Relaxed surfaces of CaC2 (C2/m)

Miller indices refer to the conventional cell with roughly a = 7.2 Å, b = 3.8 Å, c = 7.4 Å, beta = 107.0°. A slab's termination, or an adsorbate's site, needn't be the most stable one. Unless it was free, the lattice is the bulk crystal's, which may come from another functional.

A (111) slab (20 C and 10 Ca atoms), relaxed in r2SCAN with the first 6 atoms held:
30
Lattice="4.0638 0 0 -0.1112 8.3223 0 0 0 27.3053" pbc="T T F"
C 0.93 1.211 13.242
Ca 2.969 7.792 13.509
C 1.671 5.185 13.625
C 0.837 6.116 13.68
Ca 3.603 3.509 13.796
C 1.688 1.768 14.063
C 0.478 4.668 7.728
C 1.402 0.437 7.848
Ca 2.637 2.998 7.896
C 0.515 1.315 7.962
Ca 3.238 7.117 8.126
C 1.338 5.423 8.236
C 2.721 2.97 10.44
Ca 0.817 1.238 10.646
C 3.483 6.965 10.757
C 2.642 7.887 10.83
Ca 1.344 5.286 10.893
C 3.511 3.566 11.199
C 3.061 7.735 16.106
Ca 1.164 6.015 16.412
C 3.93 3.415 16.475
C 3.089 4.336 16.548
Ca 1.802 1.741 16.659
C 3.962 0.009 16.866
C 1.17 5.878 19.07
Ca 3.334 4.185 19.18
C 2.104 1.664 19.343
Ca 3.934 8.303 19.41
C 1.217 2.542 19.457
C 2.03 6.633 19.577

A (10-1) slab (40 C and 20 Ca atoms), relaxed in r2SCAN:
60
Lattice="3.824 0 0 0 17.3243 0 0 0 27.9692" pbc="T T F"
C 3.157 6.074 7.838
C 0.67 14.736 7.838
Ca 1.315 4.352 7.94
Ca 2.512 13.015 7.94
C 3.185 2.617 8.029
C 0.642 11.279 8.029
C 0.061 1.59 8.168
C 3.766 10.252 8.168
Ca 1.891 8.556 8.467
Ca 1.936 17.218 8.467
C 0.007 6.82 8.582
C 3.82 15.482 8.582
C 1.574 4.356 10.448
C 2.253 13.018 10.448
Ca 3.614 2.476 10.806
Ca 0.213 11.138 10.806
C 1.705 0.731 11.013
C 2.122 9.393 11.013
Ca 3.759 6.447 11.231
C 1.836 8.186 11.154
Ca 0.068 15.109 11.231
C 1.991 16.848 11.154
C 1.873 4.571 11.641
C 1.953 13.233 11.641
C 3.734 2.349 13.348
C 0.093 11.011 13.348
Ca 1.867 0.439 13.749
Ca 1.96 9.101 13.749
C 0.043 7.361 13.89
C 3.783 16.023 13.89
C 3.783 6.125 14.049
C 0.043 14.787 14.049
Ca 1.867 4.385 14.19
Ca 1.96 13.047 14.19
C 3.734 2.475 14.591
C 0.093 11.137 14.591
C 1.873 0.253 16.298
C 1.953 8.915 16.298
Ca 0.068 7.039 16.708
Ca 3.759 15.701 16.708
C 1.991 5.3 16.786
C 1.836 13.962 16.786
C 1.705 4.093 16.926
C 2.122 12.755 16.926
Ca 3.614 2.348 17.134
Ca 0.213 11.01 17.134
C 1.574 0.468 17.491
C 2.253 9.13 17.491
C 3.82 6.666 19.358
C 0.007 15.328 19.358
Ca 1.936 4.93 19.473
Ca 1.891 13.593 19.473
C 0.061 3.234 19.771
C 3.766 11.896 19.771
C 3.185 2.207 19.91
C 0.642 10.869 19.91
Ca 1.315 0.471 20
Ca 2.512 9.134 20
C 0.67 7.412 20.101
C 3.157 16.074 20.101
